Relaxed structures from a DFT study of an adatom of Cl on free-standing monolayer 2H-WS2

They can include metastable forms and reference structures, such as a clean host or a free molecule. Learned potentials proposed many of the starting structures, and made any amorphous part.

A slab (ClS72W36, charge +2, net moment 1 μB), relaxed in r2SCAN+rVV10:
109
Lattice="19.0199 0 0 -9.5099 16.4717 0 0 0 19" pbc="T T F"
S -0.002 1.829 7.03
S 3.181 1.831 6.992
S 6.345 1.829 6.993
S 9.508 1.829 6.992
S 12.677 1.833 6.994
S 15.841 1.828 6.995
S -1.589 4.586 6.996
S 1.591 4.584 6.993
S 4.753 4.574 6.995
S 7.925 4.579 6.991
S 11.097 4.575 6.991
S 14.263 4.573 6.998
S -3.17 7.321 6.993
S -0.003 7.319 6.996
S 3.172 7.325 6.994
S 6.343 7.318 6.991
S 9.507 7.319 6.99
S 12.679 7.322 6.992
S -4.759 10.063 6.991
S -1.586 10.068 6.993
S 1.588 10.064 6.991
S 4.753 10.064 6.991
S 7.926 10.068 6.99
S 11.096 10.063 6.991
S -6.339 12.81 6.992
S -3.168 12.809 6.992
S -0.003 12.809 6.992
S 3.17 12.814 6.992
S 6.341 12.806 6.993
S 9.507 12.81 6.997
S -7.918 15.547 6.994
S 7.918 15.55 6.993
S -4.757 15.555 6.995
S -1.585 15.56 6.991
S 1.588 15.556 6.992
S 4.753 15.555 6.998
W 3.173 0.003 8.561
W 12.676 0.007 8.558
W 4.766 2.742 8.559
W 11.087 2.744 8.556
W 14.26 2.74 8.562
W 1.626 2.768 8.564
W 7.928 2.753 8.555
W 17.393 2.77 8.568
W 0.004 5.491 8.562
W 3.172 5.501 8.56
W 6.337 5.489 8.555
W 9.515 5.488 8.554
W 12.677 5.497 8.557
W 15.844 5.497 8.562
W -4.752 8.233 8.556
W -1.587 8.242 8.557
W 1.581 8.235 8.557
W 4.763 8.234 8.555
W 7.925 8.242 8.554
W 11.088 8.231 8.554
W -6.341 10.984 8.555
W -3.178 10.976 8.554
W 0.007 10.977 8.554
W 3.17 10.987 8.554
W 6.335 10.975 8.555
W 9.514 10.975 8.556
W -4.75 13.721 8.556
W -1.585 13.734 8.554
W 1.579 13.723 8.554
W 4.759 13.72 8.557
W 7.918 13.724 8.56
W 11.098 13.717 8.56
W 9.511 16.421 8.566
W -3.172 16.469 8.556
W 0.006 16.469 8.555
W 6.336 16.469 8.562
S 0.001 1.828 9.993
S 3.193 1.829 10.128
S 6.351 1.828 10.119
S 9.507 1.829 10.118
S 12.67 1.832 10.122
S 15.829 1.825 10.132
S -1.592 4.598 10.129
S 1.596 4.595 10.129
S 4.759 4.577 10.122
S 7.926 4.579 10.118
S 11.095 4.575 10.119
S 14.257 4.577 10.123
S -3.172 7.328 10.123
S -0.002 7.325 10.121
S 3.174 7.331 10.12
S 6.344 7.32 10.118
S 9.507 7.319 10.117
S 12.677 7.324 10.119
S -4.759 10.064 10.118
S -1.585 10.071 10.117
S 1.588 10.066 10.118
S 4.753 10.064 10.118
S 7.925 10.066 10.118
S 11.097 10.062 10.118
S -6.334 12.806 10.121
S -3.166 12.809 10.117
S -0.003 12.809 10.116
S 3.168 12.813 10.118
S 6.337 12.801 10.121
S 9.508 12.803 10.121
S -7.908 15.538 10.127
S 7.911 15.54 10.13
S -4.752 15.552 10.12
S -1.584 15.559 10.118
S 1.585 15.554 10.119
S 4.747 15.552 10.12
Cl 0.008 1.823 12.01

A slab (ClS72W36, charge +1), relaxed in r2SCAN+rVV10:
109
Lattice="19.0199 0 0 -9.5099 16.4717 0 0 0 19" pbc="T T F"
S 0 1.83 7.019
S 3.182 1.828 6.99
S 6.345 1.83 6.988
S 9.51 1.831 6.986
S 12.676 1.83 6.988
S 15.839 1.829 6.99
S -1.589 4.586 6.99
S 1.59 4.586 6.99
S 4.756 4.576 6.992
S 7.926 4.577 6.985
S 11.095 4.577 6.986
S 14.265 4.576 6.992
S -3.172 7.324 6.988
S 0 7.322 6.991
S 3.173 7.325 6.988
S 6.342 7.32 6.985
S 9.51 7.321 6.985
S 12.679 7.32 6.986
S -4.755 10.065 6.986
S -1.585 10.066 6.986
S 1.586 10.067 6.986
S 4.756 10.066 6.986
S 7.926 10.065 6.985
S 11.094 10.065 6.985
S -6.337 12.807 6.988
S -3.169 12.81 6.986
S 0 12.811 6.985
S 3.17 12.811 6.986
S 6.338 12.807 6.988
S 9.51 12.81 6.992
S -7.917 15.547 6.99
S 7.918 15.547 6.99
S -4.753 15.556 6.991
S -1.584 15.556 6.986
S 1.585 15.557 6.986
S 4.754 15.556 6.991
W 9.51 0 8.549
W 7.928 2.747 8.55
W 11.092 2.747 8.55
W 9.51 5.491 8.549
W 4.759 8.237 8.55
W 7.926 8.235 8.549
W 11.094 8.235 8.549
W -3.17 10.981 8.549
W 0 10.981 8.549
W 3.171 10.981 8.549
W 6.341 10.977 8.55
W 12.68 10.977 8.55
W -1.584 13.726 8.549
W 1.585 13.726 8.549
W 6.345 0 8.551
W 12.676 0 8.552
W 4.765 2.743 8.555
W 14.255 2.743 8.556
W 1.626 2.768 8.56
W 17.396 2.768 8.561
W -3.172 5.5 8.556
W 0 5.494 8.557
W 3.173 5.5 8.555
W 6.343 5.492 8.551
W 12.677 5.492 8.551
W -1.587 8.239 8.552
W 1.588 8.239 8.551
W 14.262 8.237 8.55
W 9.51 10.977 8.551
W -7.917 13.719 8.555
W -4.753 13.722 8.551
W 4.753 13.723 8.551
W 7.918 13.719 8.555
W 9.51 16.425 8.56
W -6.336 16.47 8.557
W 6.337 16.47 8.557
S 0.001 1.83 9.983
S 3.195 1.826 10.122
S 6.352 1.829 10.116
S 9.51 1.83 10.113
S 12.669 1.829 10.116
S 15.826 1.826 10.123
S -1.593 4.598 10.123
S 1.594 4.598 10.122
S 4.762 4.579 10.116
S 7.928 4.577 10.114
S 11.093 4.577 10.114
S 14.258 4.579 10.117
S -3.174 7.331 10.116
S 0 7.329 10.116
S 3.175 7.331 10.116
S 6.343 7.322 10.114
S 9.51 7.321 10.112
S 12.677 7.322 10.114
S -4.755 10.066 10.113
S -1.585 10.069 10.114
S 1.585 10.069 10.114
S 4.755 10.066 10.113
S 7.925 10.063 10.114
S 11.095 10.063 10.114
S -6.333 12.802 10.116
S -3.167 12.81 10.113
S 0 12.811 10.112
S 3.168 12.81 10.114
S 6.334 12.802 10.116
S 9.51 12.803 10.116
S -7.909 15.537 10.122
S 7.91 15.538 10.122
S -4.747 15.552 10.115
S -1.582 15.555 10.113
S 1.583 15.555 10.114
S 4.748 15.552 10.116
Cl 0.005 1.828 12.015

A slab (ClS72W36, charge +1, net moment 2 μB), relaxed in r2SCAN+rVV10:
109
Lattice="19.0199 0 0 -9.5099 16.4717 0 0 0 19" pbc="T T F"
S 0.001 1.831 6.749
S 3.177 1.825 6.758
S 6.339 1.825 6.763
S 9.51 1.83 6.764
S 12.682 1.825 6.763
S 15.844 1.825 6.758
S -1.583 4.576 6.756
S 1.584 4.576 6.756
S 4.756 4.576 6.762
S 7.928 4.571 6.763
S 11.093 4.571 6.764
S 14.265 4.576 6.762
S -3.173 7.319 6.762
S 0 7.322 6.762
S 3.174 7.319 6.761
S 6.338 7.316 6.763
S 9.51 7.321 6.763
S 12.683 7.316 6.763
S -4.754 10.066 6.763
S -1.582 10.062 6.763
S 1.583 10.062 6.763
S 4.755 10.066 6.763
S 7.928 10.061 6.763
S 11.093 10.061 6.763
S -6.336 12.806 6.763
S -3.172 12.807 6.764
S 0 12.812 6.764
S 3.173 12.807 6.764
S 6.337 12.806 6.763
S 9.51 12.81 6.762
S -7.924 15.549 6.756
S 7.925 15.549 6.756
S -4.753 15.556 6.763
S -1.581 15.552 6.764
S 1.582 15.552 6.764
S 4.754 15.556 6.763
W 9.51 0.003 8.328
W 1.595 2.745 8.317
W 4.756 2.747 8.325
W 7.921 2.74 8.327
W 11.1 2.74 8.327
W 14.265 2.747 8.325
W 17.426 2.745 8.317
W -3.164 5.487 8.323
W 0.001 5.492 8.323
W 3.165 5.487 8.323
W 6.345 5.485 8.326
W 9.51 5.493 8.327
W 12.676 5.485 8.326
W -4.754 8.239 8.326
W -1.589 8.231 8.326
W 1.59 8.231 8.326
W 4.755 8.239 8.326
W 7.921 8.23 8.327
W 11.1 8.23 8.327
W -3.165 10.976 8.327
W 0 10.984 8.327
W 3.166 10.976 8.327
W 6.345 10.975 8.326
W 9.51 10.983 8.326
W 12.676 10.975 8.326
W -7.919 13.72 8.324
W -4.754 13.729 8.326
W -1.589 13.721 8.327
W 1.59 13.721 8.327
W 4.755 13.729 8.326
W 7.92 13.72 8.324
W -6.345 16.466 8.324
W -3.165 16.466 8.327
W 3.166 16.466 8.327
W 6.346 16.466 8.324
W 9.511 16.465 8.316
S 0.001 1.834 9.836
S 3.173 1.826 9.888
S 6.337 1.826 9.89
S 9.51 1.831 9.891
S 12.684 1.826 9.89
S 15.848 1.826 9.888
S -1.583 4.573 9.888
S 1.584 4.573 9.888
S 4.754 4.576 9.888
S 7.928 4.571 9.89
S 11.093 4.571 9.89
S 14.267 4.576 9.888
S -3.172 7.316 9.889
S 0.001 7.319 9.888
S 3.173 7.316 9.889
S 6.337 7.316 9.89
S 9.51 7.321 9.89
S 12.683 7.316 9.89
S -4.754 10.066 9.89
S -1.582 10.061 9.89
S 1.583 10.061 9.89
S 4.756 10.066 9.89
S 7.928 10.062 9.89
S 11.093 10.062 9.89
S -6.337 12.807 9.889
S -3.173 12.807 9.891
S 0 12.812 9.891
S 3.174 12.807 9.891
S 6.338 12.807 9.889
S 9.51 12.812 9.888
S -7.926 15.551 9.888
S -4.756 15.558 9.889
S -1.582 15.552 9.891
S 1.583 15.552 9.891
S 4.757 15.557 9.889
S 7.928 15.551 9.888
Cl 0.014 2.093 12.251

A slab (ClS72W36, net moment 1 μB), relaxed in r2SCAN+rVV10:
109
Lattice="19.0199 0 0 -9.5099 16.4717 0 0 0 19" pbc="T T F"
S 0.002 1.835 6.733
S 3.171 1.831 6.737
S 6.341 1.831 6.737
S 9.511 1.831 6.737
S 12.681 1.831 6.737
S 15.851 1.835 6.733
S -1.584 4.578 6.737
S 1.586 4.578 6.737
S 4.756 4.576 6.737
S 7.926 4.576 6.737
S 11.096 4.576 6.737
S 14.266 4.578 6.736
S -3.169 7.322 6.737
S 0.001 7.322 6.737
S 3.171 7.322 6.737
S 6.341 7.321 6.737
S 9.511 7.321 6.737
S 12.681 7.322 6.737
S -4.753 10.067 6.737
S -1.584 10.067 6.737
S 1.585 10.067 6.737
S 4.755 10.066 6.737
S 7.926 10.066 6.737
S 11.097 10.065 6.736
S -6.338 12.811 6.737
S -3.168 12.812 6.737
S 0.001 12.812 6.737
S 3.17 12.812 6.737
S 6.338 12.81 6.733
S 9.514 12.809 6.733
S -7.92 15.556 6.733
S -4.752 15.557 6.737
S -1.584 15.557 6.737
S 1.585 15.557 6.737
S 4.753 15.556 6.733
S 7.926 15.557 6.725
W 0.007 0.004 8.294
W 3.172 -0.001 8.299
W 6.341 0.001 8.3
W 9.511 0.001 8.3
W 12.68 0 8.299
W 15.845 0.005 8.293
W -1.584 2.746 8.298
W 1.585 2.748 8.299
W 4.756 2.746 8.299
W 7.926 2.746 8.3
W 11.096 2.746 8.299
W 14.267 2.748 8.298
W -3.169 5.492 8.299
W 0.001 5.492 8.3
W 3.171 5.492 8.3
W 6.341 5.491 8.299
W 9.511 5.491 8.299
W 12.681 5.492 8.299
W -4.754 8.237 8.3
W -1.584 8.237 8.3
W 1.586 8.237 8.3
W 4.756 8.236 8.299
W 7.926 8.236 8.299
W 11.096 8.236 8.299
W -6.339 10.981 8.3
W -3.169 10.982 8.3
W 0.001 10.982 8.3
W 3.171 10.982 8.299
W 6.339 10.981 8.298
W 9.513 10.981 8.298
W -7.924 13.727 8.298
W -4.753 13.727 8.3
W -1.584 13.727 8.3
W 1.586 13.728 8.3
W 4.756 13.727 8.298
W 7.926 13.72 8.294
S 7.926 15.558 9.808
S 0.002 1.833 9.862
S 3.17 1.831 9.862
S 6.341 1.831 9.862
S 9.511 1.831 9.862
S 12.682 1.831 9.861
S 15.851 1.833 9.862
S -1.584 4.576 9.862
S 1.586 4.577 9.862
S 4.756 4.576 9.862
S 7.926 4.576 9.862
S 11.096 4.576 9.862
S 14.266 4.577 9.862
S -3.169 7.322 9.863
S 0.001 7.322 9.863
S 3.171 7.322 9.862
S 6.341 7.321 9.862
S 9.51 7.321 9.862
S 12.681 7.321 9.862
S -4.754 10.067 9.863
S -1.584 10.067 9.863
S 1.586 10.067 9.863
S 4.755 10.066 9.862
S 7.926 10.067 9.861
S 11.096 10.066 9.862
S -6.339 12.812 9.862
S -3.169 12.812 9.863
S 0.001 12.812 9.863
S 3.172 12.813 9.862
S 6.339 12.81 9.862
S 9.513 12.81 9.862
S -7.922 15.557 9.862
S -4.753 15.557 9.862
S -1.584 15.558 9.863
S 1.586 15.557 9.862
S 4.754 15.557 9.861
Cl 7.913 15.591 12.275

A slab (ClS72W36, charge +1), relaxed in HSE06:
109
Lattice="18.9535 0 0 -9.4768 16.4142 0 0 0 19" pbc="T T F"
S 0 1.824 7.048
S 3.169 1.823 7.004
S 6.322 1.824 6.997
S 9.477 1.824 6.993
S 12.632 1.824 6.997
S 15.785 1.824 7.004
S -1.584 4.568 7.004
S 1.585 4.567 7.004
S 4.739 4.559 7.002
S 7.898 4.56 6.993
S 11.056 4.56 6.993
S 14.215 4.559 7.002
S -3.161 7.298 6.997
S 0 7.294 7.002
S 3.161 7.298 6.997
S 6.319 7.295 6.993
S 9.477 7.295 6.992
S 12.635 7.295 6.993
S -4.738 10.03 6.993
S -1.579 10.031 6.993
S 1.58 10.03 6.994
S 4.739 10.031 6.993
S 7.898 10.03 6.993
S 11.056 10.03 6.993
S -6.316 12.763 6.997
S -3.159 12.766 6.993
S 0.001 12.766 6.992
S 3.16 12.766 6.993
S 6.317 12.763 6.997
S 9.477 12.766 7.002
S -7.892 15.494 7.004
S -4.738 15.502 7.002
S -1.579 15.502 6.993
S 1.58 15.503 6.993
S 4.74 15.503 7.002
S 7.893 15.494 7.004
W 6.323 0 8.556
W 9.477 0 8.552
W 12.632 0 8.556
W 15.793 -0.001 8.565
W 4.749 2.733 8.562
W 7.901 2.737 8.553
W 11.054 2.737 8.553
W 14.205 2.733 8.562
W 1.622 2.76 8.574
W 17.332 2.76 8.574
W -3.162 5.481 8.562
W 0 5.474 8.565
W 3.163 5.481 8.562
W 6.322 5.473 8.555
W 9.477 5.472 8.551
W 12.633 5.473 8.555
W -1.582 8.21 8.556
W 1.582 8.21 8.556
W 4.742 8.209 8.553
W 7.898 8.207 8.551
W 11.056 8.207 8.551
W 14.212 8.209 8.553
W -3.158 10.943 8.552
W 0 10.943 8.552
W 3.159 10.943 8.552
W 6.318 10.939 8.553
W 9.477 10.939 8.555
W 12.636 10.939 8.553
W -7.89 13.67 8.562
W -4.736 13.674 8.556
W -1.579 13.678 8.552
W 1.58 13.678 8.552
W 4.737 13.675 8.556
W 7.891 13.671 8.562
W -6.315 16.412 8.565
W 9.477 16.366 8.574
S 0 1.824 10.004
S 3.189 1.819 10.128
S 6.331 1.822 10.116
S 9.477 1.823 10.112
S 12.623 1.822 10.116
S 15.766 1.82 10.128
S -1.59 4.587 10.128
S 1.591 4.586 10.128
S 4.748 4.564 10.117
S 7.901 4.561 10.112
S 11.053 4.561 10.112
S 14.206 4.565 10.117
S -3.164 7.307 10.116
S 0 7.305 10.116
S 3.164 7.307 10.116
S 6.321 7.297 10.112
S 9.477 7.295 10.11
S 12.633 7.297 10.112
S -4.738 10.031 10.112
S -1.579 10.035 10.112
S 1.58 10.034 10.112
S 4.738 10.031 10.112
S 7.897 10.027 10.112
S 11.057 10.027 10.112
S -6.31 12.756 10.116
S -3.155 12.765 10.112
S 0.001 12.766 10.11
S 3.156 12.765 10.112
S 6.31 12.756 10.116
S 9.477 12.756 10.117
S -7.879 15.479 10.128
S -4.729 15.497 10.116
S -1.575 15.5 10.112
S 1.577 15.5 10.112
S 4.73 15.497 10.116
S 7.88 15.479 10.128
Cl 0 1.824 12.008

A slab (ClS72W36, net moment 1 μB), relaxed in HSE06:
109
Lattice="18.9535 0 0 -9.4768 16.4142 0 0 0 19" pbc="T T F"
S 0 1.825 6.716
S 3.158 1.824 6.716
S 6.318 1.824 6.714
S 9.477 1.824 6.714
S 12.637 1.824 6.716
S 15.795 1.826 6.716
S -1.579 4.56 6.716
S 1.579 4.561 6.715
S 4.738 4.56 6.714
S 7.897 4.56 6.714
S 11.056 4.56 6.714
S 14.215 4.561 6.715
S -3.159 7.296 6.715
S 0 7.296 6.715
S 3.159 7.296 6.715
S 6.318 7.295 6.715
S 9.477 7.295 6.715
S 12.636 7.296 6.715
S -4.738 10.031 6.715
S -1.579 10.031 6.715
S 1.579 10.031 6.715
S 4.738 10.031 6.715
S 7.897 10.032 6.716
S 11.057 10.03 6.715
S -6.318 12.767 6.716
S -3.159 12.767 6.715
S 0 12.767 6.715
S 3.159 12.767 6.716
S 6.317 12.766 6.716
S 9.478 12.766 6.716
S -7.896 15.502 6.716
S -4.738 15.502 6.715
S -1.579 15.502 6.715
S 1.579 15.502 6.715
S 4.737 15.502 6.716
S 7.897 15.502 6.717
W 0.007 0.004 8.276
W 3.161 -0.001 8.274
W 6.318 0 8.273
W 9.476 0 8.273
W 12.634 -0.001 8.274
W 15.788 0.004 8.276
W -1.579 2.736 8.275
W 1.58 2.738 8.274
W 4.739 2.736 8.273
W 7.897 2.736 8.272
W 11.056 2.736 8.273
W 14.216 2.738 8.274
W -3.159 5.472 8.273
W 0 5.472 8.273
W 3.159 5.472 8.273
W 6.318 5.471 8.272
W 9.477 5.471 8.272
W 12.635 5.472 8.273
W -4.738 8.207 8.273
W -1.58 8.207 8.273
W 1.579 8.207 8.273
W 4.738 8.207 8.273
W 7.897 8.207 8.273
W 11.056 8.207 8.273
W -6.317 10.942 8.274
W -3.159 10.943 8.273
W 0 10.943 8.273
W 3.158 10.942 8.274
W 6.316 10.942 8.274
W 9.478 10.942 8.274
W -7.897 13.678 8.276
W -4.738 13.678 8.274
W -1.579 13.679 8.273
W 1.579 13.679 8.274
W 4.738 13.678 8.275
W 7.898 13.671 8.276
S 0.002 1.83 9.834
S 3.16 1.825 9.832
S 6.318 1.824 9.831
S 9.477 1.824 9.831
S 12.635 1.824 9.832
S 15.793 1.83 9.834
S -1.579 4.561 9.832
S 1.58 4.562 9.832
S 4.739 4.56 9.831
S 7.897 4.559 9.83
S 11.056 4.56 9.831
S 14.214 4.562 9.832
S -3.159 7.296 9.831
S 0 7.296 9.831
S 3.159 7.295 9.831
S 6.318 7.295 9.831
S 9.477 7.295 9.831
S 12.636 7.295 9.831
S -4.738 10.031 9.832
S -1.579 10.031 9.831
S 1.579 10.031 9.831
S 4.737 10.03 9.832
S 7.897 10.03 9.832
S 11.057 10.029 9.832
S -6.316 12.766 9.832
S -3.158 12.767 9.831
S 0 12.767 9.832
S 3.158 12.766 9.832
S 6.314 12.762 9.835
S 9.481 12.762 9.835
S -7.891 15.501 9.834
S -4.736 15.502 9.832
S -1.579 15.503 9.831
S 1.578 15.502 9.832
S 4.733 15.501 9.834
S 7.897 15.502 9.797
Cl 7.897 15.515 12.286

A slab (ClS72W36, charge -1), relaxed in r2SCAN+rVV10:
109
Lattice="19.0199 0 0 -9.5099 16.4717 0 0 0 19" pbc="T T F"
S -0.009 1.826 6.712
S 3.169 1.827 6.712
S 6.342 1.828 6.718
S 9.512 1.828 6.722
S 12.682 1.827 6.719
S 15.857 1.827 6.716
S -1.586 4.569 6.724
S 1.581 4.577 6.714
S 4.755 4.575 6.717
S 7.927 4.574 6.721
S 11.097 4.575 6.723
S 14.268 4.576 6.72
S -3.169 7.319 6.725
S -0.002 7.32 6.723
S 3.168 7.322 6.719
S 6.34 7.321 6.721
S 9.511 7.32 6.723
S 12.682 7.321 6.724
S -4.754 10.065 6.723
S -1.585 10.065 6.724
S 1.584 10.067 6.722
S 4.753 10.067 6.72
S 7.925 10.066 6.719
S 11.097 10.065 6.721
S -6.34 12.812 6.72
S -3.169 12.81 6.722
S 0.001 12.811 6.723
S 3.171 12.814 6.722
S 6.338 12.813 6.716
S 9.512 12.813 6.715
S -7.931 15.559 6.72
S -4.756 15.555 6.719
S -1.583 15.555 6.721
S 1.589 15.556 6.723
S 4.761 15.56 6.724
S 7.924 15.565 6.713
W 3.167 0.001 8.279
W 6.339 -0.001 8.281
W 9.512 -0.001 8.284
W 12.685 0.001 8.285
W 15.86 0.005 8.29
W 19.011 0.005 8.287
W 1.577 2.74 8.267
W 4.753 2.743 8.276
W 7.925 2.743 8.283
W 11.097 2.743 8.283
W 14.273 2.741 8.274
W 17.436 2.735 8.291
W -3.169 5.487 8.286
W -0.001 5.487 8.283
W 3.168 5.489 8.278
W 6.339 5.489 8.281
W 9.511 5.489 8.285
W 12.682 5.489 8.284
W -4.754 8.235 8.287
W -1.585 8.235 8.286
W 1.584 8.235 8.283
W 4.754 8.236 8.282
W 7.925 8.236 8.283
W 11.096 8.236 8.285
W -6.34 10.982 8.284
W -3.17 10.981 8.286
W 0 10.981 8.286
W 3.17 10.983 8.284
W 6.34 10.983 8.279
W 9.51 10.983 8.279
W -7.927 13.729 8.28
W -4.755 13.726 8.283
W -1.584 13.726 8.285
W 1.586 13.727 8.285
W 4.758 13.729 8.283
W 7.925 13.736 8.27
S 3.162 1.832 9.838
S 6.336 1.829 9.843
S 9.512 1.829 9.846
S 12.689 1.831 9.844
S 1.583 4.566 9.839
S 4.752 4.573 9.84
S 7.924 4.574 9.845
S 11.097 4.573 9.846
S 14.268 4.566 9.845
S -3.169 7.317 9.849
S 0 7.316 9.846
S 3.169 7.317 9.844
S 6.339 7.32 9.844
S 9.51 7.321 9.847
S 12.681 7.319 9.848
S -4.756 10.067 9.848
S -1.585 10.066 9.848
S 1.586 10.065 9.847
S 4.757 10.068 9.844
S 7.925 10.069 9.842
S 11.093 10.069 9.845
S -6.343 12.814 9.844
S -3.171 12.812 9.847
S 0.001 12.812 9.848
S 3.174 12.813 9.846
S 6.347 12.818 9.841
S 9.505 12.818 9.84
S -7.931 15.56 9.846
S -4.759 15.558 9.843
S -1.586 15.557 9.846
S 1.589 15.558 9.847
S 4.763 15.56 9.85
S -0.003 1.827 9.858
S 15.857 1.827 9.861
S -1.583 4.567 9.851
S 7.926 15.562 9.857
Cl 17.437 0.911 12.288

A slab (ClS72W36, charge -1), relaxed in r2SCAN+rVV10:
109
Lattice="19.0199 0 0 -9.5099 16.4717 0 0 0 19" pbc="T T F"
S 0 1.827 6.641
S -7.927 15.557 6.641
S 7.928 15.558 6.64
S 3.166 1.828 6.652
S 6.339 1.828 6.654
S 9.511 1.828 6.656
S 12.682 1.829 6.654
S 15.855 1.828 6.652
S -1.584 4.573 6.653
S 1.584 4.573 6.653
S 4.754 4.575 6.654
S 7.925 4.574 6.656
S 11.096 4.574 6.656
S 14.267 4.575 6.654
S -3.169 7.321 6.656
S 0 7.321 6.655
S 3.169 7.32 6.655
S 6.339 7.321 6.656
S 9.51 7.321 6.656
S 12.681 7.321 6.656
S -4.754 10.067 6.656
S -1.584 10.066 6.657
S 1.585 10.066 6.657
S 4.755 10.067 6.656
S 7.925 10.067 6.654
S 11.095 10.067 6.654
S -6.341 12.813 6.653
S -3.169 12.811 6.655
S 0.001 12.811 6.657
S 3.171 12.811 6.655
S 6.342 12.813 6.653
S 9.51 12.815 6.653
S -4.757 15.556 6.653
S -1.585 15.555 6.656
S 1.587 15.555 6.656
S 4.758 15.557 6.652
W 0 -0.001 8.213
W 6.338 -0.001 8.216
W 12.684 -0.001 8.216
W -1.575 2.739 8.212
W 1.576 2.739 8.212
W 4.752 2.743 8.214
W 7.924 2.743 8.217
W 11.097 2.743 8.217
W 14.268 2.743 8.214
W -3.168 5.488 8.216
W 0 5.489 8.215
W 3.168 5.488 8.216
W 6.338 5.489 8.217
W 9.51 5.49 8.218
W 12.682 5.49 8.217
W -4.754 8.236 8.218
W -1.584 8.235 8.218
W 1.585 8.235 8.218
W 4.754 8.236 8.218
W 7.924 8.237 8.217
W 11.095 8.237 8.217
W -6.341 10.983 8.216
W -3.17 10.982 8.219
W 0 10.981 8.22
W 3.17 10.982 8.218
W 6.341 10.983 8.216
W 9.51 10.984 8.214
W -7.925 13.738 8.212
W -4.756 13.727 8.215
W -1.585 13.726 8.219
W 1.587 13.726 8.219
W 4.757 13.727 8.215
W 7.926 13.738 8.212
W -6.35 16.466 8.212
W 0.001 16.47 8.218
W 6.351 16.466 8.211
S 0 1.814 9.788
S 3.162 1.825 9.777
S 6.336 1.829 9.778
S 9.511 1.829 9.78
S 12.686 1.829 9.778
S 15.859 1.825 9.777
S -1.581 4.568 9.778
S 1.582 4.568 9.778
S 4.752 4.571 9.778
S 7.924 4.574 9.779
S 11.096 4.574 9.779
S 14.268 4.572 9.778
S -3.169 7.318 9.78
S 0 7.318 9.78
S 3.169 7.318 9.78
S 6.34 7.32 9.779
S 9.51 7.321 9.779
S 12.68 7.321 9.78
S -4.756 10.068 9.78
S -1.585 10.066 9.781
S 1.586 10.066 9.781
S 4.757 10.068 9.78
S 7.927 10.07 9.778
S 11.093 10.07 9.778
S -6.344 12.817 9.778
S -3.172 12.813 9.78
S 0.001 12.812 9.781
S 3.174 12.813 9.78
S 6.345 12.818 9.778
S 9.51 12.82 9.778
S -7.938 15.564 9.787
S -4.763 15.557 9.778
S -1.587 15.556 9.78
S 1.589 15.557 9.78
S 4.765 15.557 9.777
S 7.939 15.564 9.788
Cl 9.482 16.427 12.36

A slab (ClS72W36, charge -1), relaxed in HSE06:
109
Lattice="18.9535 0 0 -9.4768 16.4142 0 0 0 19" pbc="T T F"
S -0.009 1.819 6.698
S 3.156 1.82 6.695
S 6.317 1.822 6.696
S 9.478 1.822 6.696
S 12.639 1.82 6.695
S 15.804 1.819 6.698
S -1.579 4.552 6.704
S 1.575 4.559 6.696
S 4.737 4.559 6.695
S 7.898 4.558 6.695
S 11.058 4.559 6.695
S 14.22 4.559 6.696
S -3.157 7.293 6.701
S -0.002 7.293 6.701
S 3.157 7.296 6.697
S 6.317 7.296 6.695
S 9.478 7.296 6.695
S 12.638 7.296 6.697
S -4.737 10.031 6.7
S -1.579 10.03 6.701
S 1.579 10.032 6.7
S 4.737 10.033 6.697
S 7.897 10.033 6.695
S 11.058 10.033 6.697
S -6.319 12.77 6.7
S -3.159 12.767 6.701
S 0.001 12.767 6.701
S 3.16 12.769 6.7
S 6.316 12.771 6.696
S 9.479 12.771 6.696
S -7.904 15.506 6.704
S -4.741 15.502 6.7
S -1.579 15.501 6.699
S 1.583 15.502 6.7
S 4.745 15.506 6.704
S 7.898 15.513 6.698
W 1.572 2.731 8.247
W 14.223 2.731 8.248
W 7.898 13.688 8.248
W 3.156 0.001 8.258
W 6.317 -0.001 8.256
W 9.478 -0.001 8.256
W 12.639 0.001 8.257
W 15.803 0.005 8.268
W 18.946 0.005 8.269
W 4.737 2.735 8.252
W 7.898 2.734 8.253
W 11.059 2.735 8.252
W 17.375 2.726 8.269
W -3.158 5.468 8.258
W -0.001 5.468 8.258
W 3.157 5.47 8.252
W 6.317 5.471 8.251
W 9.478 5.471 8.251
W 12.638 5.47 8.252
W -4.737 8.207 8.256
W -1.579 8.206 8.258
W 1.579 8.207 8.256
W 4.738 8.208 8.253
W 7.898 8.208 8.251
W 11.058 8.208 8.253
W -6.318 10.944 8.256
W -3.159 10.943 8.258
W 0 10.943 8.258
W 3.159 10.944 8.256
W 6.318 10.945 8.252
W 9.477 10.945 8.252
W -7.899 13.681 8.258
W -4.739 13.679 8.258
W -1.579 13.678 8.258
W 1.58 13.679 8.258
W 4.741 13.681 8.258
S -0.003 1.822 9.833
S 3.152 1.827 9.811
S 6.316 1.825 9.811
S 9.479 1.825 9.811
S 12.643 1.826 9.811
S 15.799 1.821 9.833
S -1.579 4.554 9.821
S 1.579 4.552 9.811
S 4.737 4.559 9.808
S 7.897 4.559 9.809
S 11.058 4.558 9.809
S 14.217 4.552 9.812
S -3.159 7.292 9.815
S 0 7.292 9.815
S 3.159 7.293 9.811
S 6.318 7.295 9.809
S 9.477 7.295 9.809
S 12.636 7.293 9.811
S -4.739 10.031 9.814
S -1.579 10.03 9.816
S 1.581 10.03 9.814
S 4.74 10.032 9.811
S 7.898 10.033 9.809
S 11.055 10.032 9.811
S -6.32 12.768 9.815
S -3.159 12.767 9.816
S 0.001 12.767 9.816
S 3.162 12.768 9.815
S 6.324 12.772 9.811
S 9.471 12.772 9.811
S -7.901 15.505 9.821
S -4.741 15.504 9.815
S -1.579 15.504 9.814
S 1.582 15.504 9.815
S 4.743 15.505 9.82
S 7.897 15.507 9.833
Cl 17.375 0.913 12.305
